Relaxed structures from a DFT study of the aqueous equilibrium [Ti(OH)4(H2O)2] + H3PO4 ⇌ [TiO(HPO4)(H2O)4] + H2O; ligand, in any protonation state: phosphate

They can include metastable forms and fragments. Learned potentials proposed many of the starting structures.

A dissolved species with 12 outer waters (27 H, 16 O and 1 P atoms, singlet), relaxed in B3LYP-D4 in a continuum of water:
44
pbc="F F F"
O 2.975 1.446 -0.914
P 1.957 0.282 -0.752
O 0.569 0.724 -0.421
O 2.564 -0.64 0.381
O 2.055 -0.497 -2.105
H 2.8 2.27 -0.309
H 2.04 -1.498 0.574
H 1.494 -1.37 -2.115
O 1.392 2.419 2.811
H 0.573 1.925 2.583
H 2.066 1.712 2.95
O -1.963 -1.945 -2.053
H -1.978 -0.951 -1.978
H -2.472 -2.163 -2.848
O -3.141 1.345 0.755
H -3.392 2.281 0.746
H -2.76 1.172 -0.141
O 3.322 0.44 2.887
H 3.098 0.022 2.028
H 3.188 -0.258 3.546
O -3.042 -2.602 0.398
H -2.697 -2.435 -0.512
H -3.269 -3.544 0.414
O -2.095 2.359 -3.786
H -2.212 3.291 -3.54
H -1.299 2.354 -4.341
O -1.857 0.695 -1.595
H -0.928 0.753 -1.261
H -1.914 1.305 -2.367
O -0.696 0.74 1.954
H -1.593 1.038 1.674
H -0.195 0.706 1.102
O -0.958 -2.018 2.112
H -0.897 -1.032 2.117
H -1.724 -2.225 1.523
O 2.554 3.441 0.606
H 2.065 3.113 1.413
H 1.967 4.092 0.19
O 0.686 -2.646 -1.972
H -0.275 -2.422 -2.053
H 0.816 -2.854 -1.019
O 1.184 -2.78 0.772
H 1.623 -3.511 1.233
H 0.37 -2.538 1.315

A dissolved species (9 H, 9 O, 1 P and 1 Ti atoms, singlet), relaxed in B3LYP-D4 in a continuum of water:
20
pbc="F F F"
Ti -0.814 -0.238 -0.551
O -0.739 -0.839 1.297
P 0.399 -1.097 2.313
O 0.968 0.341 2.707
O 0.043 -1.841 3.54
O 1.541 -1.841 1.502
O -2.121 1.037 -0.379
O -1.842 -1.59 -1.201
O -0.483 0.707 -2.468
O 0.539 1.53 0.258
O 0.922 -0.948 -0.877
H 0.946 0.954 1.931
H -1.457 -2.462 -1.388
H 0.121 2.406 0.287
H -2.069 2.001 -0.463
H -0.847 1.594 -2.619
H 1.651 -0.458 -1.286
H 1.372 1.653 -0.227
H 1.481 -1.59 0.524
H 0.387 0.683 -2.898

A dissolved species (5 H, 7 O, 1 P and 1 Ti atoms, singlet), relaxed in B3LYP-D4 in a continuum of water:
14
pbc="F F F"
Ti 0.141 -0.723 -0.2
O 0.693 2.657 1.192
P 0.389 1.16 1.651
O 0.317 1.146 3.126
O -0.859 0.634 0.856
O 1.43 0.207 0.963
O 1.046 -0.667 -1.734
O -1.715 -0.749 -1.164
O 0.113 -2.382 0.472
H 0.77 2.783 0.23
H 1.216 0.062 -2.355
H -2.341 -0.024 -0.991
H -1.766 -0.96 -2.113
H 0.566 -3.143 0.067

A dissolved species (9 H, 9 O, 1 P and 1 Ti atoms, singlet), relaxed in B3LYP-D4 in a continuum of water:
20
pbc="F F F"
Ti -1.095 -0.728 0.579
O 0.525 -1.64 -0.152
P 1.874 -1.352 -0.81
O 2.658 -2.5 -1.314
O 2.637 -0.547 0.365
O 1.652 -0.297 -1.976
O -2.236 -1.015 -0.877
O -2.211 0.962 1.309
O 0.415 0.334 1.768
O -0.282 1.269 -0.966
O -1.666 -1.802 1.685
H -3.097 0.761 1.655
H -0.942 1.634 -1.577
H 1.332 0.24 1.433
H 3.524 -0.216 0.139
H -2.324 1.703 0.691
H 0.075 2.032 -0.485
H 0.969 0.386 -1.731
H -2.084 -0.501 -1.685
H 0.274 1.277 1.949

A dissolved species (9 H, 9 O, 1 P and 1 Ti atoms, singlet), relaxed in B3LYP-D4 in a continuum of water:
20
pbc="F F F"
Ti 0.148 -1.08 -0.181
O 1.306 0.252 -0.92
P 1.176 1.744 -1.408
O -0.129 1.877 -2.165
O 2.437 2.219 -2.05
O 0.922 2.586 -0.025
O -1.514 -1.969 0.797
O -1.296 -0.306 -1.489
O 0.602 -2.467 -0.928
O 1.322 -1.415 1.526
O -0.513 0.609 1.312
H 1.741 2.776 0.462
H -2.269 -1.439 1.106
H -1.881 -2.786 0.421
H -2.196 -0.192 -1.146
H -0.977 0.602 -1.835
H 1.594 -2.314 1.771
H 1.096 -0.941 2.344
H -0.107 1.452 1.013
H -1.463 0.79 1.393

A dissolved species (7 H, 8 O, 1 P and 1 Ti atoms, singlet), relaxed in B3LYP-D4 in a continuum of water:
17
pbc="F F F"
Ti 0.597 -0.655 -0.212
O 0.694 1.167 0.374
P -0.193 2.43 0.536
O -0.834 2.372 1.997
O 0.496 3.727 0.391
O -1.381 2.243 -0.492
O 2.11 -0.716 -1.209
O -0.971 -0.25 -1.152
O 0.55 -1.407 1.444
O 0.264 -2.732 -0.82
H -1.33 1.558 2.195
H 2.91 -1.214 -0.968
H 0.474 -0.856 2.241
H -1.411 1.298 -0.845
H -1.689 -0.895 -1.257
H 0.229 -2.895 -1.778
H -0.515 -3.175 -0.444

A dissolved species (9 H, 9 O, 1 P and 1 Ti atoms, singlet), relaxed in B3LYP-D4 in a continuum of water:
20
pbc="F F F"
Ti -0.398 -0.926 -0.333
O 1.147 0.004 -0.969
P 2.106 1.05 -0.277
O 2.695 0.406 0.957
O 1.373 2.355 -0.092
O 3.335 1.24 -1.3
O -2.009 -1.455 0.935
O -1.725 -0.066 -1.711
O -0.351 -2.371 -1.106
O 0.762 -1.296 1.385
O -0.958 1.155 0.602
H 3.112 1.763 -2.089
H -2.58 -2.199 0.684
H -2.574 -0.79 1.362
H -2.316 -0.622 -2.245
H -2.226 0.72 -1.436
H 0.332 -1.229 2.252
H 1.576 -0.692 1.394
H -0.197 1.772 0.428
H -1.106 1.182 1.56

A dissolved species (9 H, 9 O, 1 P and 1 Ti atoms, singlet), relaxed in B3LYP-D4 in a continuum of water:
20
pbc="F F F"
Ti 0.942 -0.127 -0.733
O -0.041 -0.578 0.964
P -1.549 -0.621 1.26
O -2.187 -1.627 0.219
O -2.181 0.734 1.261
O -1.801 -1.41 2.617
O -0.404 -1.128 -1.608
O 2.27 -1.347 -0.46
O -0.369 1.67 -0.568
O 1.599 0.714 -2.203
O 2.087 1.239 0.579
H -1.644 -1.581 -0.632
H -1.13 1.548 0.055
H -1.777 -0.856 3.416
H -0.577 -0.956 -2.546
H 2.25 -1.994 0.263
H -0.743 1.988 -1.405
H 1.254 1.455 -2.723
H 1.595 2.035 0.837
H 2.404 0.843 1.407

A dissolved species (7 H, 8 O, 1 P and 1 Ti atoms, singlet), relaxed in B3LYP-D4 in a continuum of water:
17
pbc="F F F"
Ti -0.323 0.903 0.904
O -0.504 0.202 -0.978
P 0.144 -1.026 -1.642
O 1.623 -0.91 -1.775
O -0.331 -2.279 -0.783
O -0.477 -1.266 -3.079
O 1.658 1.057 0.168
O -0.856 -0.78 1.454
O 0.374 1.554 2.442
O -1.692 2.077 0.701
H -0.741 -1.054 2.379
H -0.573 -1.991 0.137
H 2.401 1.118 0.79
H 1.905 0.418 -0.55
H 1.235 1.446 2.876
H -1.439 -1.414 -3.099
H -2.405 1.946 0.054

A dissolved species (9 H, 9 O, 1 P and 1 Ti atoms, singlet), relaxed in B3LYP-D4 in a continuum of water:
20
pbc="F F F"
Ti 0.967 -0.167 -0.698
O -0.051 -0.517 1.003
P -1.565 -0.557 1.266
O -2.167 -1.634 0.276
O -2.21 0.788 1.165
O -1.842 -1.259 2.665
O -0.343 -1.24 -1.538
O 2.3 -1.353 -0.32
O -0.378 1.619 -0.69
O 1.656 0.6 -2.192
O 2.059 1.302 0.554
H -1.602 -1.638 -0.561
H -1.15 1.528 -0.076
H -1.849 -0.652 3.425
H -0.504 -1.122 -2.487
H 2.226 -2.019 0.382
H -0.737 1.869 -1.556
H 1.336 1.33 -2.744
H 1.569 2.132 0.679
H 2.283 0.992 1.447

A dissolved species with 12 outer waters (33 H, 21 O, 1 P and 1 Ti atoms, singlet), relaxed in B3LYP-D4 in a continuum of water:
56
pbc="F F F"
Ti -0.536 -0.76 -1.761
O -1.149 -0.597 0.243
P -2.588 -0.466 0.758
O -3.407 -1.707 0.2
O -3.219 0.844 0.376
O -2.629 -0.74 2.306
O -2.172 -1.643 -2.121
O 0.481 -2.215 -1.291
O -1.651 1.089 -1.921
O 0.091 -0.506 -3.426
O 0.981 0.633 -1.016
H -3.098 -1.869 -0.743
H -2.244 1.275 -1.159
H -2.305 0.045 2.906
H -2.733 -1.266 -2.817
H 0.345 -2.722 -0.456
H -1.212 1.938 -2.206
H 1.031 -0.388 -3.743
H 0.676 1.275 -0.318
H 1.785 0.212 -0.613
O 0.98 -1.194 1.87
H 0.225 -0.909 1.301
H 0.93 -2.171 1.815
O 2.114 2.309 -2.867
H 1.774 1.724 -2.148
H 2.796 2.859 -2.452
O -0.476 3.316 -2.84
H -0.533 4.075 -2.239
H 0.485 3.102 -2.896
O -1.946 -3.46 2.738
H -1.66 -3.619 3.65
H -2.185 -2.51 2.709
O 3.069 -0.43 0.343
H 3.599 0.249 0.787
H 2.4 -0.741 1.009
O 0.197 -3.702 1.053
H -0.606 -3.697 1.634
H 0.545 -4.606 1.079
O -2.223 3.042 1.666
H -1.288 2.974 1.373
H -2.663 2.316 1.162
O 0.882 1.086 3.301
H 1.598 1.279 3.926
H 1.038 0.17 2.968
O -1.836 1.227 3.715
H -0.851 1.173 3.71
H -2.029 1.976 3.096
O 0.42 2.423 0.931
H 1.036 3.161 0.807
H 0.676 2.008 1.791
O 2.679 -0.199 -4.081
H 2.965 -0.786 -3.337
H 2.721 0.713 -3.726
O 3.143 -1.971 -2.004
H 3.381 -1.447 -1.213
H 2.193 -2.172 -1.83

A dissolved species with 12 outer waters (33 H, 21 O, 1 P and 1 Ti atoms, singlet), relaxed in B3LYP-D4 in a continuum of water:
56
pbc="F F F"
Ti 0.003 0.287 -1.242
O -1.348 0.274 0.243
P -2.795 0.759 0.293
O -3.596 0.024 -0.868
O -2.905 2.254 0.202
O -3.469 0.174 1.594
O -1.355 0.144 -2.525
O 0.38 -1.473 -0.949
O -0.486 2.473 -1.167
O 1.419 0.739 -2.347
O 1.318 0.791 0.45
H -2.997 -0.063 -1.655
H -1.363 2.6 -0.732
H -2.887 0.392 2.423
H -1.519 0.907 -3.103
H -0.025 -1.96 -0.174
H -0.576 2.875 -2.08
H 2.34 0.654 -2.009
H 1.316 1.747 0.705
H 1.047 0.294 1.269
O 0.961 3.431 0.936
H 1.642 4.117 0.865
H 0.513 3.388 0.06
O 1.051 1.784 -4.802
H 1.867 2.209 -5.105
H 1.278 1.374 -3.926
O 3.215 -4.166 0.933
H 3.12 -3.533 0.177
H 3.584 -3.637 1.657
O -1.48 3.303 2.396
H -0.581 3.419 2.022
H -2.024 3.052 1.616
O 3.765 0.224 -0.873
H 3.093 0.447 -0.198
H 3.631 -0.741 -1.005
O 0.427 -0.584 2.608
H 0.086 -1.415 2.179
H 1.073 -0.87 3.27
O -0.56 -2.682 1.237
H -1.539 -2.754 1.356
H -0.173 -3.581 1.387
O -0.794 3.401 -3.638
H -0.107 2.907 -4.157
H -0.595 4.34 -3.769
O 0.704 -5.072 1.525
H 1.636 -4.778 1.354
H 0.713 -5.43 2.425
O 2.896 -2.43 -1.167
H 1.953 -2.115 -1.149
H 3.014 -2.851 -2.032
O -3.29 -2.677 1.54
H -3.464 -1.716 1.618
H -3.59 -3.055 2.381
O -1.848 0.791 3.488
H -1.648 1.721 3.214
H -1.034 0.285 3.252

A dissolved species with 12 outer waters (33 H, 21 O, 1 P and 1 Ti atoms, singlet), relaxed in B3LYP-D4 in a continuum of water:
56
pbc="F F F"
Ti 0.312 -1.212 -0.541
O 1.436 0.247 -1.167
P 2.026 1.551 -0.511
O 2.905 1.151 0.66
O 0.88 2.486 -0.154
O 2.957 2.212 -1.607
O -1.109 -2.158 0.606
O -0.986 -1.069 -2.129
O 1.023 -2.584 -1.122
O 1.411 -1.052 1.251
O -1.015 0.601 0.289
H 2.466 2.487 -2.454
H -1.178 -3.133 0.582
H -1.495 -1.75 1.437
H -1.438 -1.92 -2.411
H -1.637 -0.321 -2.175
H 0.993 -0.921 2.144
H 2.089 -0.334 1.18
H -0.436 1.401 0.323
H -1.381 0.43 1.184
O 1.567 0.002 -3.979
H 1.546 0.017 -2.998
H 0.729 -0.416 -4.228
O -0.656 3.321 -2.273
H -1.362 2.644 -2.302
H -0.132 3.074 -1.472
O -0.778 -4.618 -0.611
H -0.521 -5.543 -0.476
H 0.049 -4.128 -0.825
O 2.018 1.852 3.213
H 2.397 1.615 2.334
H 1.392 2.58 2.995
O 0.341 3.8 2.149
H -0.602 3.656 2.315
H 0.519 3.359 1.28
O -4.132 -0.814 4.137
H -4.794 -0.135 3.927
H -4.601 -1.655 4.015
O -1.878 -0.644 2.579
H -2.686 -0.699 3.143
H -1.099 -0.536 3.171
O 4.838 -0.743 0.077
H 4.314 -1.506 -0.206
H 4.166 -0.049 0.276
O 0.575 -0.351 3.708
H 1.1 0.496 3.626
H 0.953 -0.84 4.454
O 1.591 2.77 -3.776
H 1.508 1.826 -4.045
H 0.72 2.986 -3.36
O -2.476 1.147 -1.922
H -3.446 1.153 -1.907
H -2.183 1.065 -0.983
O -2.059 -3.405 -2.749
H -3.024 -3.423 -2.657
H -1.716 -3.968 -2.016

A dissolved species with 12 outer waters (33 H, 21 O, 1 P and 1 Ti atoms, singlet), relaxed in B3LYP-D4 in a continuum of water:
56
pbc="F F F"
Ti 0.059 -0.61 -0.403
O 1.423 0.433 -1.239
P 2.632 1.296 -0.72
O 3.448 0.432 0.229
O 2.126 2.59 -0.12
O 3.472 1.659 -2.018
O -1.241 -1.388 1.005
O -1.547 0.396 -1.251
O -0.045 -1.9 -1.472
O 1.557 -1.324 0.845
O -0.05 1.206 0.978
H 3.717 0.852 -2.575
H -1.847 -2.115 0.669
H -1.801 -0.793 1.573
H -2.134 -0.214 -1.76
H -2.13 0.977 -0.68
H 1.374 -1.388 1.83
H 2.382 -0.769 0.726
H 0.652 1.861 0.773
H -0.089 1.12 1.958
O -1.721 4.184 0.589
H -2.23 4.993 0.428
H -1.027 4.165 -0.122
O 1.115 -1.457 3.448
H 0.524 -0.688 3.632
H 0.595 -2.241 3.68
O -2.816 0.26 2.433
H -3.658 -0.099 2.749
H -3.035 0.913 1.719
O -0.419 -4.518 -0.714
H -0.19 -3.617 -1.043
H -0.417 -5.083 -1.501
O -2.639 -1.812 -2.428
H -2.877 -1.938 -3.359
H -1.689 -2.056 -2.351
O -0.455 0.772 3.652
H -1.409 0.642 3.437
H -0.412 1.462 4.331
O -3.092 1.91 0.298
H -2.636 2.793 0.409
H -3.967 2.103 -0.072
O 3.386 1.241 2.861
H 2.938 2.1 2.857
H 3.412 0.977 1.91
O 2.224 -2.442 -2.946
H 1.921 -2.884 -3.754
H 1.4 -2.227 -2.447
O -2.793 -3.301 0.016
H -3.019 -2.874 -0.835
H -2.056 -3.91 -0.224
O 4.051 -0.477 -3.432
H 3.357 -1.168 -3.275
H 4.016 -0.292 -4.383
O 0.176 3.967 -1.341
H 0.937 3.476 -0.928
H 0.548 4.809 -1.642
